Relaxed crystal structures

VSb2O5 (C2/c), relaxed in r2SCAN+U:
{"group": "C2/c", "cell": {"a": 19.758, "b": 4.576, "c": 5.741, "beta": 104.28}, "sites": [["V", "4e", 0, 0.1226, 0.25], ["Sb", "8f", 0.1587, 0.2261, 0.692], ["O", "4e", 0, 0.4686, 0.25], ["O", "8f", 0.0659, 0.0446, 0.5743], ["O", "8f", 0.1511, 0.4361, 0.392]]}

Ba2VO2(PO4) (Cmcm), relaxed in r2SCAN+U:
{"group": "Cmcm", "cell": {"a": 10.835, "b": 9.269, "c": 5.896}, "sites": [["Ba", "8g", 0.1944, 0.6655, 0.25], ["V", "4a", 0, 0, 0], ["P", "4c", 0, 0.3162, 0.25], ["O", "8f", 0, 0.2291, 0.0275], ["O", "8g", 0.1199, 0.4049, 0.25], ["O", "8g", 0.1246, 0.9846, 0.25]]}
